Relaxed structures: P31c Si3N4(10-10) on P63/mmc AgCoO2(0001)

2 cells of Si3N4(10-10) on 12 of AgCoO2(0001), with [0001] along [11-20]; the film is strained by +1.6% and −4.3% in the plane and +1.0% along its normal. The learned potential PET-MAD placed the film on the substrate, for up to three pairs of terminations. DFT then relaxed up to 6 Å on each side of the interface, with the rest of the substrate held and the rest of the film rigid, and the same atoms of each slab alone.

The interface (48 Ag, 48 Co, 96 N, 96 O and 72 Si atoms), relaxed in r2SCAN+rVV10:
360
Lattice="5.7059 0 0 0 14.8242 0 0 0 60.48" pbc="T T F"
Ag 1.434 0.669 7.774
Ag 4.287 0.669 7.774
Ag 1.434 5.61 7.774
Ag 4.287 5.61 7.774
Ag 1.434 10.552 7.774
Ag 4.287 10.552 7.774
O 0 1.622 9.457
O 2.853 1.622 9.457
O 1.427 4.153 9.499
O 4.279 4.153 9.499
O 0 6.564 9.457
O 2.853 6.564 9.457
O 1.427 9.094 9.499
O 4.279 9.094 9.499
O 0 11.505 9.457
O 2.853 11.505 9.457
O 1.427 14.036 9.499
O 4.279 14.036 9.499
Co 1.425 2.477 10.399
Co 4.278 2.477 10.399
Co 1.425 7.418 10.399
Co 4.278 7.418 10.399
Co 1.425 12.36 10.399
Co 4.278 12.36 10.399
Co 2.851 0.002 10.454
Co 5.704 0.002 10.454
Co 2.851 4.943 10.454
Co 5.704 4.943 10.454
Co 2.851 9.884 10.454
Co 5.704 9.884 10.454
O 1.425 0.843 11.378
O 4.278 0.843 11.378
O 2.852 3.282 11.361
O 5.705 3.282 11.361
O 1.425 5.784 11.378
O 4.278 5.784 11.378
O 2.852 8.223 11.361
O 5.705 8.223 11.361
O 1.425 10.726 11.378
O 4.278 10.726 11.378
O 2.852 13.164 11.361
O 5.705 13.164 11.361
Ag 1.427 0.824 13.47
Ag 4.279 0.824 13.47
Ag 0 3.294 13.47
Ag 2.853 3.294 13.47
Ag 1.427 5.765 13.47
Ag 4.279 5.765 13.47
Ag 0 8.236 13.47
Ag 2.853 8.236 13.47
Ag 1.427 10.706 13.47
Ag 4.279 10.706 13.47
Ag 0 13.177 13.47
Ag 2.853 13.177 13.47
O 1.427 0.824 15.572
O 4.279 0.824 15.572
O 0 3.294 15.572
O 2.853 3.294 15.572
O 1.427 5.765 15.572
O 4.279 5.765 15.572
O 0 8.236 15.572
O 2.853 8.236 15.572
O 1.427 10.706 15.572
O 4.279 10.706 15.572
O 0 13.177 15.572
O 2.853 13.177 15.572
Co 0 0 16.531
Co 2.853 0 16.531
Co 1.427 2.471 16.531
Co 4.279 2.471 16.531
Co 0 4.941 16.531
Co 2.853 4.941 16.531
Co 1.427 7.412 16.531
Co 4.279 7.412 16.531
Co 0 9.883 16.531
Co 2.853 9.883 16.531
Co 1.427 12.354 16.531
Co 4.279 12.354 16.531
O 0 1.647 17.489
O 2.853 1.647 17.489
O 1.427 4.118 17.489
O 4.279 4.118 17.489
O 0 6.589 17.489
O 2.853 6.589 17.489
O 1.427 9.059 17.489
O 4.279 9.059 17.489
O 0 11.53 17.489
O 2.853 11.53 17.489
O 1.427 14.001 17.489
O 4.279 14.001 17.489
Ag 0 1.647 19.591
Ag 2.853 1.647 19.591
Ag 1.427 4.118 19.591
Ag 4.279 4.118 19.591
Ag 0 6.589 19.591
Ag 2.853 6.589 19.591
Ag 1.427 9.059 19.591
Ag 4.279 9.059 19.591
Ag 0 11.53 19.591
Ag 2.853 11.53 19.591
Ag 1.427 14.001 19.591
Ag 4.279 14.001 19.591
O 0 1.647 21.693
O 2.853 1.647 21.693
O 1.427 4.118 21.693
O 4.279 4.118 21.693
O 0 6.589 21.693
O 2.853 6.589 21.693
O 1.427 9.059 21.693
O 4.279 9.059 21.693
O 0 11.53 21.693
O 2.853 11.53 21.693
O 1.427 14.001 21.693
O 4.279 14.001 21.693
Co 0 0 22.652
Co 2.853 0 22.652
Co 1.427 2.471 22.652
Co 4.279 2.471 22.652
Co 0 4.941 22.652
Co 2.853 4.941 22.652
Co 1.427 7.412 22.652
Co 4.279 7.412 22.652
Co 0 9.883 22.652
Co 2.853 9.883 22.652
Co 1.427 12.354 22.652
Co 4.279 12.354 22.652
O 1.427 0.824 23.611
O 4.279 0.824 23.611
O 0 3.294 23.611
O 2.853 3.294 23.611
O 1.427 5.765 23.611
O 4.279 5.765 23.611
O 0 8.236 23.611
O 2.853 8.236 23.611
O 1.427 10.706 23.611
O 4.279 10.706 23.611
O 0 13.177 23.611
O 2.853 13.177 23.611
Ag 1.427 0.824 25.712
Ag 4.279 0.824 25.712
Ag 0 3.294 25.712
Ag 2.853 3.294 25.712
Ag 1.427 5.765 25.712
Ag 4.279 5.765 25.712
Ag 0 8.236 25.712
Ag 2.853 8.236 25.712
Ag 1.427 10.706 25.712
Ag 4.279 10.706 25.712
Ag 0 13.177 25.712
Ag 2.853 13.177 25.712
O 1.396 0.815 27.821
O 4.26 0.805 27.819
O 2.825 3.306 27.806
O 5.681 3.305 27.79
O 1.419 5.783 27.833
O 4.246 5.782 27.829
O 2.839 8.225 27.835
O 5.689 8.201 27.819
O 1.427 10.718 27.789
O 4.249 10.718 27.791
O 2.837 13.187 27.821
O 5.684 13.197 27.834
Co 4.244 2.461 28.747
Co 5.696 9.886 28.695
Co 2.819 0.008 28.796
Co 1.409 2.471 28.767
Co 2.827 4.947 28.801
Co 5.685 4.949 28.755
Co 1.407 7.409 28.817
Co 4.262 7.405 28.811
Co 2.834 9.887 28.763
Co 1.41 12.378 28.788
Co 4.259 12.368 28.785
Co 5.692 14.815 28.828
O 5.689 11.526 29.643
O 2.83 1.656 29.682
O 5.688 1.672 29.682
O 1.378 4.106 29.681
O 4.256 4.117 29.682
O 1.393 9.085 29.691
O 4.272 9.08 29.71
O 2.844 11.524 29.711
O 1.413 14.005 29.717
O 2.84 6.59 29.786
O 5.698 6.562 29.78
O 4.235 13.996 29.775
Ag 5.439 3.279 31.277
Ag 5.569 9.941 31.294
Ag 2.847 11.025 31.736
Ag 3.618 14.224 31.843
Ag 3.01 6.871 31.869
Ag 0.266 5.926 31.983
Si 0.636 3.059 33.339
Si 0.608 10.494 33.373
N 2.341 10.204 33.735
N 3.135 0.039 33.808
N 2.286 2.759 33.759
N 3.062 7.474 33.854
Si 3.459 1.605 34.132
N 5.101 2.205 34.149
N 0.77 4.672 34.139
Si 3.478 9.018 34.193
N 5.117 9.584 34.196
N 0.768 12.021 34.205
N 3.679 5.127 34.55
N 3.68 12.528 34.565
Si 2.348 4.175 34.76
Si 2.337 11.613 34.808
Si 5.194 4.943 35.264
Si 5.193 12.356 35.282
Si 3.47 6.745 35.38
Si 3.487 14.181 35.356
Si 5.212 2.121 35.881
Si 5.216 9.537 35.927
N 3.635 1.352 36.007
N 5.125 6.465 36.029
N 3.636 8.761 36.031
N 5.125 13.875 36.041
N 2.329 3.69 36.428
N 0.882 1.348 36.461
N 5.217 3.708 36.464
N 0.889 8.755 36.476
N 2.331 11.091 36.454
N 5.205 11.121 36.49
N 2.217 6.376 36.605
N 2.218 13.785 36.588
Si 0.691 14.549 36.947
Si 2.354 2.077 36.951
Si 0.688 7.13 36.955
Si 2.354 9.485 36.976
Si 2.386 4.948 37.562
Si 2.39 12.371 37.565
Si 5.236 4.018 38.127
Si 5.238 11.439 38.141
N 0.977 4.822 38.569
N 3.799 4.892 38.562
N 0.984 12.232 38.577
N 3.8 12.311 38.567
N 2.338 2 38.703
N 0.413 7.359 38.662
N 2.338 9.403 38.715
N 0.422 14.771 38.659
N 5.139 2.562 39.046
N 5.139 9.975 39.046
Si 0.756 1.494 39.332
Si 0.756 8.906 39.332
Si 0.751 6.06 39.737
Si 0.751 13.472 39.737
Si 3.606 2.354 39.846
Si 3.606 9.766 39.846
Si 3.607 5.2 40.253
Si 3.607 12.612 40.253
N 2.285 6.27 40.536
N 2.285 13.682 40.536
N 3.265 3.657 40.914
N 5.159 5.745 40.851
N 3.265 11.07 40.914
N 5.159 13.157 40.851
N 3.83 1.118 41.038
N 0.962 1.164 41.025
N 3.83 8.53 41.038
N 0.962 8.576 41.025
Si 2.396 0.289 41.485
Si 2.396 7.701 41.485
Si 5.261 1.229 42.016
Si 5.261 8.641 42.016
Si 3.57 3.441 42.603
Si 5.255 5.804 42.589
Si 3.57 10.853 42.603
Si 5.255 13.216 42.589
N 5.126 2.705 42.874
N 5.126 10.117 42.874
N 0.954 5.042 43.199
N 3.806 5.045 43.155
N 2.408 7.4 43.176
N 5.262 7.398 43.18
N 0.954 12.454 43.199
N 3.806 12.457 43.155
N 2.408 14.812 43.176
N 5.262 14.81 43.18
N 2.274 2.708 43.484
N 2.274 10.12 43.484
Si 0.716 3.441 43.755
Si 2.4 5.805 43.766
Si 0.716 10.853 43.755
Si 2.4 13.218 43.766
Si 2.406 1.23 44.341
Si 2.406 8.642 44.341
Si 5.246 0.289 44.87
Si 5.246 7.701 44.87
N 0.973 1.12 45.316
N 3.813 1.163 45.332
N 0.973 8.532 45.316
N 3.813 8.575 45.332
N 0.41 3.658 45.442
N 0.41 11.07 45.442
N 2.307 5.746 45.505
N 2.307 13.158 45.505
N 5.139 6.268 45.818
N 5.139 13.681 45.818
Si 0.756 5.2 46.104
Si 0.756 12.612 46.104
Si 0.751 2.354 46.509
Si 0.751 9.766 46.509
Si 3.606 6.06 46.619
Si 3.606 13.472 46.619
Si 3.607 1.494 47.025
Si 3.607 8.906 47.025
N 2.285 2.564 47.309
N 2.285 9.976 47.309
N 5.159 2.039 47.623
N 5.159 9.451 47.623
N 3.265 7.364 47.686
N 3.265 14.776 47.686
N 3.834 4.816 47.766
N 0.955 4.894 47.79
N 3.834 12.229 47.766
N 0.955 12.306 47.79
Si 2.392 4.021 48.212
Si 2.392 11.433 48.212
Si 5.239 4.953 48.769
Si 5.239 12.366 48.769
Si 5.211 2.095 49.364
Si 3.541 7.14 49.406
Si 5.211 9.508 49.364
Si 3.541 14.552 49.406
N 5.068 6.364 49.728
N 5.068 13.776 49.728
N 3.747 1.36 49.891
N 2.39 3.722 49.873
N 5.187 3.698 49.901
N 3.747 8.772 49.891
N 2.39 11.134 49.873
N 5.187 11.111 49.901
N 0.804 1.413 50.263
N 2.262 6.484 50.325
N 0.804 8.825 50.263
N 2.262 13.896 50.325
Si 2.337 2.125 50.401
Si 2.337 9.537 50.401
Si 0.576 6.684 51.012
Si 0.576 14.097 51.012
Si 2.363 4.965 51.056
Si 2.363 12.377 51.056
Si 5.252 4.176 51.554
Si 5.252 11.588 51.554
N 0.874 5.078 51.802
N 0.874 12.49 51.802
Si 0.553 1.489 52.134
Si 0.553 8.901 52.134
N 2.219 2.123 52.222
N 3.642 4.593 52.15
N 2.219 9.535 52.222
N 3.642 12.005 52.15
N 0.045 0.006 52.418
N 0.045 7.418 52.418
N 5.182 2.733 52.581
N 5.182 10.145 52.581
Si 3.533 2.995 52.692
Si 3.533 10.407 52.692

The strained slab of P31c Si3N4(10-10) alone (96 N and 72 Si atoms), relaxed in r2SCAN+rVV10:
168
Lattice="5.7059 0 0 0 14.8242 0 0 0 33.6" pbc="T T F"
Si 0.671 2.967 7.276
Si 0.671 10.379 7.276
N 2.317 2.714 7.371
N 2.317 10.126 7.371
N 2.912 7.393 7.525
N 2.912 14.805 7.525
N 5.06 2.103 7.733
N 5.06 9.515 7.733
Si 3.399 1.474 7.822
N 0.772 4.566 7.818
Si 3.399 8.886 7.822
N 0.772 11.978 7.818
N 3.709 5.071 8.162
N 3.709 12.483 8.162
Si 2.385 4.156 8.401
Si 2.385 11.568 8.402
Si 5.2 4.951 8.908
Si 5.2 12.363 8.908
Si 3.419 6.683 8.955
Si 3.419 14.095 8.955
Si 5.18 2.117 9.553
N 5.101 6.47 9.645
Si 5.18 9.529 9.553
N 5.101 13.882 9.645
N 3.636 1.397 9.681
N 3.636 8.81 9.681
N 0.874 1.349 10.079
N 2.317 3.687 10.064
N 5.216 3.709 10.099
N 0.874 8.762 10.079
N 2.317 11.099 10.064
N 5.216 11.121 10.099
N 2.196 6.359 10.229
N 2.196 13.771 10.229
Si 2.341 2.082 10.598
Si 0.671 7.132 10.563
Si 2.341 9.494 10.598
Si 0.671 14.544 10.563
Si 2.365 4.947 11.196
Si 2.365 12.359 11.196
Si 5.219 4.017 11.762
Si 5.219 11.429 11.762
N 0.961 4.809 12.208
N 3.781 4.888 12.189
N 0.961 12.221 12.208
N 3.781 12.3 12.189
N 2.312 1.997 12.338
N 0.402 7.354 12.277
N 2.312 9.409 12.338
N 0.402 14.766 12.277
N 5.117 2.557 12.671
N 5.117 9.969 12.671
Si 0.734 1.488 12.956
Si 0.734 8.9 12.956
Si 0.729 6.054 13.362
Si 0.729 13.467 13.362
Si 3.583 2.349 13.471
Si 3.583 9.761 13.471
Si 3.585 5.194 13.877
Si 3.585 12.606 13.877
N 2.262 6.264 14.161
N 2.262 13.676 14.161
N 3.243 3.652 14.539
N 5.137 5.74 14.475
N 3.243 11.064 14.539
N 5.137 13.152 14.475
N 0.94 1.158 14.65
N 0.94 8.57 14.65
N 3.808 1.112 14.663
N 3.808 8.525 14.663
Si 2.374 0.283 15.11
Si 2.374 7.695 15.11
Si 5.238 1.223 15.64
Si 5.238 8.635 15.64
Si 3.548 3.435 16.228
Si 5.232 5.798 16.214
Si 3.548 10.847 16.228
Si 5.232 13.21 16.214
N 5.104 2.7 16.499
N 5.104 10.112 16.499
N 0.932 5.037 16.824
N 3.783 5.039 16.78
N 2.386 7.395 16.801
N 5.24 7.392 16.805
N 0.932 12.449 16.824
N 3.783 12.451 16.78
N 2.386 14.807 16.801
N 5.24 14.805 16.805
N 2.251 2.702 17.109
N 2.251 10.114 17.109
Si 0.694 3.436 17.38
Si 2.378 5.8 17.391
Si 0.694 10.848 17.38
Si 2.378 13.212 17.391
Si 2.384 1.224 17.966
Si 2.384 8.636 17.966
Si 5.223 0.283 18.495
Si 5.223 7.695 18.495
N 0.951 1.115 18.94
N 0.951 8.527 18.94
N 3.79 1.157 18.956
N 3.79 8.569 18.956
N 0.388 3.653 19.067
N 2.285 5.74 19.13
N 0.388 11.065 19.067
N 2.285 13.152 19.13
N 5.117 6.263 19.443
N 5.117 13.675 19.443
Si 0.734 5.194 19.729
Si 0.734 12.607 19.729
Si 0.729 2.348 20.134
Si 0.729 9.761 20.134
Si 3.583 6.055 20.243
Si 3.583 13.467 20.243
Si 3.585 1.488 20.65
Si 3.585 8.9 20.65
N 2.262 2.558 20.933
N 2.262 9.97 20.933
N 5.137 2.034 21.248
N 5.137 9.446 21.248
N 3.243 7.358 21.311
N 3.243 14.77 21.311
N 3.812 4.811 21.39
N 0.933 4.888 21.415
N 3.812 12.223 21.39
N 0.933 12.3 21.415
Si 2.369 4.016 21.837
Si 2.369 11.428 21.837
Si 5.217 4.948 22.394
Si 5.217 12.36 22.394
Si 5.189 2.09 22.988
Si 3.518 7.134 23.03
Si 5.189 9.502 22.988
Si 3.518 14.547 23.03
N 5.046 6.358 23.353
N 5.046 13.77 23.353
N 3.725 1.354 23.516
N 2.367 3.716 23.498
N 5.165 3.693 23.526
N 3.725 8.766 23.516
N 2.367 11.128 23.498
N 5.165 11.105 23.526
N 0.781 1.407 23.888
N 2.24 6.478 23.95
N 0.781 8.819 23.888
N 2.24 13.89 23.95
Si 2.314 2.12 24.026
Si 2.314 9.532 24.026
Si 0.553 6.679 24.637
Si 0.553 14.091 24.637
Si 2.34 4.959 24.681
Si 2.34 12.372 24.681
Si 5.229 4.17 25.179
Si 5.229 11.582 25.179
N 0.852 5.072 25.427
N 0.852 12.484 25.427
Si 0.53 1.484 25.759
N 2.197 2.117 25.847
N 3.62 4.588 25.775
Si 0.53 8.896 25.759
N 2.197 9.53 25.847
N 3.62 12 25.775
N 0.023 0 26.043
N 0.023 7.412 26.043
N 5.16 2.727 26.206
N 5.16 10.139 26.206
Si 3.511 2.99 26.317
Si 3.511 10.402 26.317

The interface (48 Ag, 48 Co, 96 N, 96 O and 72 Si atoms), relaxed in r2SCAN+rVV10:
360
Lattice="5.7059 0 0 0 14.8242 0 0 0 60.48" pbc="T T F"
Ag 1.434 0.669 7.427
Ag 4.287 0.669 7.427
Ag 1.434 5.61 7.427
Ag 4.287 5.61 7.427
Ag 1.434 10.552 7.427
Ag 4.287 10.552 7.427
O 0 1.622 9.111
O 2.853 1.622 9.111
O 0 6.564 9.111
O 2.853 6.564 9.111
O 0 11.505 9.111
O 2.853 11.505 9.111
O 1.427 4.153 9.152
O 4.279 4.153 9.152
O 1.427 9.094 9.152
O 4.279 9.094 9.152
O 1.427 14.036 9.152
O 4.279 14.036 9.152
Co 2.851 0.002 10.107
Co 5.704 0.002 10.107
Co 1.425 2.477 10.053
Co 4.278 2.477 10.053
Co 2.851 4.943 10.107
Co 5.704 4.943 10.107
Co 1.425 7.418 10.053
Co 4.278 7.418 10.053
Co 2.851 9.884 10.107
Co 5.704 9.884 10.107
Co 1.425 12.36 10.053
Co 4.278 12.36 10.053
O 1.425 0.843 11.031
O 4.278 0.843 11.031
O 2.852 3.282 11.014
O 5.705 3.282 11.014
O 1.425 5.784 11.031
O 4.278 5.784 11.031
O 2.852 8.223 11.014
O 5.705 8.223 11.014
O 1.425 10.726 11.031
O 4.278 10.726 11.031
O 2.852 13.164 11.014
O 5.705 13.164 11.014
Ag 1.427 0.824 13.123
Ag 4.279 0.824 13.123
Ag 0 3.294 13.123
Ag 2.853 3.294 13.123
Ag 1.427 5.765 13.123
Ag 4.279 5.765 13.123
Ag 0 8.236 13.123
Ag 2.853 8.236 13.123
Ag 1.427 10.706 13.123
Ag 4.279 10.706 13.123
Ag 0 13.177 13.123
Ag 2.853 13.177 13.123
O 1.427 0.824 15.225
O 4.279 0.824 15.225
O 0 3.294 15.225
O 2.853 3.294 15.225
O 1.427 5.765 15.225
O 4.279 5.765 15.225
O 0 8.236 15.225
O 2.853 8.236 15.225
O 1.427 10.706 15.225
O 4.279 10.706 15.225
O 0 13.177 15.225
O 2.853 13.177 15.225
Co 0 0 16.184
Co 2.853 0 16.184
Co 1.427 2.471 16.184
Co 4.279 2.471 16.184
Co 0 4.941 16.184
Co 2.853 4.941 16.184
Co 1.427 7.412 16.184
Co 4.279 7.412 16.184
Co 0 9.883 16.184
Co 2.853 9.883 16.184
Co 1.427 12.354 16.184
Co 4.279 12.354 16.184
O 0 1.647 17.143
O 2.853 1.647 17.143
O 1.427 4.118 17.143
O 4.279 4.118 17.143
O 0 6.589 17.143
O 2.853 6.589 17.143
O 1.427 9.059 17.143
O 4.279 9.059 17.143
O 0 11.53 17.143
O 2.853 11.53 17.143
O 1.427 14.001 17.143
O 4.279 14.001 17.143
Ag 0 1.647 19.244
Ag 2.853 1.647 19.244
Ag 1.427 4.118 19.244
Ag 4.279 4.118 19.244
Ag 0 6.589 19.244
Ag 2.853 6.589 19.244
Ag 1.427 9.059 19.244
Ag 4.279 9.059 19.244
Ag 0 11.53 19.244
Ag 2.853 11.53 19.244
Ag 1.427 14.001 19.244
Ag 4.279 14.001 19.244
O 0 1.647 21.346
O 2.853 1.647 21.346
O 1.427 4.118 21.346
O 4.279 4.118 21.346
O 0 6.589 21.346
O 2.853 6.589 21.346
O 1.427 9.059 21.346
O 4.279 9.059 21.346
O 0 11.53 21.346
O 2.853 11.53 21.346
O 1.427 14.001 21.346
O 4.279 14.001 21.346
Co 0 0 22.305
Co 2.853 0 22.305
Co 1.427 2.471 22.305
Co 4.279 2.471 22.305
Co 0 4.941 22.305
Co 2.853 4.941 22.305
Co 1.427 7.412 22.305
Co 4.279 7.412 22.305
Co 0 9.883 22.305
Co 2.853 9.883 22.305
Co 1.427 12.354 22.305
Co 4.279 12.354 22.305
O 1.427 0.824 23.264
O 4.279 0.824 23.264
O 0 3.294 23.264
O 2.853 3.294 23.264
O 1.427 5.765 23.264
O 4.279 5.765 23.264
O 0 8.236 23.264
O 2.853 8.236 23.264
O 1.427 10.706 23.264
O 4.279 10.706 23.264
O 0 13.177 23.264
O 2.853 13.177 23.264
Ag 1.427 0.824 25.366
Ag 4.279 0.824 25.366
Ag 0 3.294 25.366
Ag 2.853 3.294 25.366
Ag 1.427 5.765 25.366
Ag 4.279 5.765 25.366
Ag 0 8.236 25.366
Ag 2.853 8.236 25.366
Ag 1.427 10.706 25.366
Ag 4.279 10.706 25.366
Ag 0 13.177 25.366
Ag 2.853 13.177 25.366
O 4.301 0.838 27.441
O 0 3.346 27.447
O 2.837 3.345 27.448
O 2.836 13.176 27.448
O 1.41 0.847 27.457
O 1.402 5.813 27.483
O 4.258 5.803 27.473
O 2.834 8.254 27.484
O 5.689 8.269 27.503
O 1.383 10.715 27.492
O 4.279 10.698 27.483
O 0.003 13.196 27.472
Co 2.844 0.024 28.372
Co 1.407 2.52 28.414
Co 4.283 2.5 28.365
Co 5.694 4.984 28.427
Co 4.26 7.431 28.449
Co 4.276 12.346 28.399
Co 1.414 12.372 28.445
Co 0.021 0.035 28.455
Co 2.814 4.987 28.458
Co 1.411 7.444 28.479
Co 2.82 9.905 28.451
Co 5.694 9.9 28.504
O 2.881 1.687 29.285
O 5.692 1.696 29.344
O 1.395 4.146 29.335
O 4.258 4.134 29.338
O 2.838 11.549 29.343
O 4.255 14.014 29.318
O 2.836 6.627 29.366
O 5.669 6.609 29.438
O 1.427 9.08 29.378
O 4.235 9.063 29.427
O 5.676 11.574 29.432
O 1.459 14.021 29.369
Ag 3.269 13.323 30.986
Ag 5.096 3.52 31.132
Ag 3.036 1.332 31.326
Ag 3.316 8.492 31.262
Ag 5.311 6.318 31.668
Ag 5.342 11.943 31.686
N 0.638 10.115 32.425
N 0.724 2.8 32.534
N 2.52 5.102 32.492
N 2.312 12.396 32.56
N 1.989 0.307 32.846
N 2.073 7.847 32.81
Si 0.563 8.534 33.039
Si 1.922 3.765 33.149
Si 1.905 10.906 33.118
Si 0.804 1.327 33.273
Si 2.295 6.365 33.594
Si 2.172 13.676 33.671
Si 5.05 5.506 34.076
Si 4.995 12.731 34.124
N 3.606 13.672 34.637
N 0.866 6.125 34.67
N 3.655 6.368 34.663
N 0.114 8.667 34.72
N 0.737 13.529 34.672
N 0.106 1.329 34.797
N 2.055 3.368 34.827
N 2.023 10.743 34.824
N 4.876 3.99 35.032
N 4.839 11.297 35.09
Si 0.461 2.919 35.437
Si 0.439 10.204 35.4
Si 0.544 7.375 35.808
Si 0.501 14.799 35.827
Si 3.374 3.774 35.901
Si 3.325 11.136 35.925
Si 3.396 6.617 36.333
Si 3.371 13.999 36.324
N 2.036 0.249 36.606
N 2.049 7.66 36.634
N 4.946 7.135 36.946
N 4.911 14.544 36.941
N 3.037 5.06 36.984
N 3.008 12.458 36.983
N 3.588 2.518 37.096
N 0.706 2.578 37.115
N 0.682 9.95 37.095
N 3.56 9.923 37.13
Si 2.146 1.695 37.554
Si 2.126 9.09 37.566
Si 5.001 2.628 38.101
Si 4.994 10.033 38.097
Si 3.315 4.836 38.682
Si 5 7.199 38.668
Si 3.315 12.249 38.682
Si 5 14.612 38.668
N 4.871 4.101 38.953
N 4.871 11.513 38.953
N 3.551 6.44 39.234
N 3.551 13.852 39.234
N 2.153 1.384 39.255
N 5.007 1.382 39.259
N 0.699 6.438 39.278
N 2.153 8.796 39.255
N 5.007 8.794 39.259
N 0.699 13.85 39.278
N 2.019 4.103 39.563
N 2.019 11.515 39.563
Si 0.461 4.837 39.834
Si 2.145 7.201 39.845
Si 0.461 12.249 39.834
Si 2.145 14.613 39.845
Si 2.151 2.626 40.42
Si 2.151 10.038 40.42
Si 4.991 1.684 40.949
Si 4.991 9.097 40.949
N 0.719 2.516 41.395
N 3.558 2.559 41.411
N 0.719 9.928 41.395
N 3.558 9.971 41.411
N 0.155 5.054 41.521
N 0.155 12.466 41.521
N 2.053 7.142 41.584
N 2.053 14.554 41.584
N 4.884 0.252 41.897
N 4.884 7.664 41.897
Si 0.501 6.596 42.183
Si 0.501 14.008 42.183
Si 0.496 3.75 42.588
Si 0.496 11.162 42.588
Si 3.351 0.044 42.698
Si 3.351 7.456 42.698
Si 3.352 2.89 43.104
Si 3.352 10.302 43.104
N 2.03 3.959 43.388
N 2.03 11.372 43.388
N 4.905 3.435 43.702
N 4.905 10.847 43.702
N 3.01 1.347 43.766
N 3.01 8.759 43.766
N 3.576 6.22 43.89
N 0.707 6.265 43.876
N 3.576 13.632 43.89
N 0.707 13.678 43.876
Si 2.141 5.39 44.337
Si 2.141 12.803 44.337
Si 5.006 6.33 44.867
Si 5.006 13.743 44.867
Si 5 3.493 45.44
Si 5 10.906 45.44
Si 3.315 1.13 45.454
Si 3.315 8.543 45.454
N 4.871 0.395 45.726
N 4.871 7.807 45.726
N 3.551 2.734 46.007
N 2.153 5.09 46.027
N 5.007 5.088 46.032
N 3.551 10.146 46.007
N 2.153 12.502 46.027
N 5.007 12.5 46.032
N 0.699 2.732 46.05
N 0.699 10.144 46.05
N 2.019 0.397 46.335
N 2.019 7.809 46.335
Si 0.461 1.131 46.606
Si 2.145 3.495 46.617
Si 0.461 8.543 46.606
Si 2.145 10.907 46.617
Si 2.151 6.332 47.192
Si 2.151 13.744 47.192
Si 4.94 5.372 47.727
Si 4.94 12.784 47.727
N 0.693 6.205 48.124
N 0.693 13.617 48.124
N 3.53 6.275 48.201
N 3.53 13.687 48.201
N 0.161 1.38 48.276
N 0.161 8.792 48.276
N 2.066 3.47 48.369
N 2.066 10.882 48.369
N 4.797 3.938 48.665
N 4.797 11.35 48.665
Si 0.483 2.959 48.9
Si 0.483 10.371 48.9
Si 0.498 0.039 49.272
Si 0.498 7.451 49.272
Si 3.32 3.673 49.617
Si 3.32 11.085 49.617
Si 3.34 6.607 49.893
Si 3.34 14.019 49.893
N 1.975 0.232 50.158
N 1.975 7.644 50.158
N 4.937 7.139 50.375
N 4.937 14.551 50.375
N 0.708 2.835 50.56
N 0.708 10.248 50.56
N 3.133 5.07 50.67
N 3.133 12.482 50.67
N 3.495 2.374 50.863
N 3.495 9.787 50.863
Si 1.861 1.669 51.119
Si 1.861 9.082 51.119
Si 5.132 2.662 51.745
Si 5.132 10.074 51.745
Si 5.15 7.405 52.054
Si 5.15 14.817 52.054
Si 3.909 5.109 52.235
Si 3.909 12.521 52.235
N 0.478 1.272 52.372
N 0.478 8.685 52.372
N 4.843 3.906 52.777
N 4.843 11.319 52.777
N 3.989 6.645 52.888
N 3.989 14.058 52.888
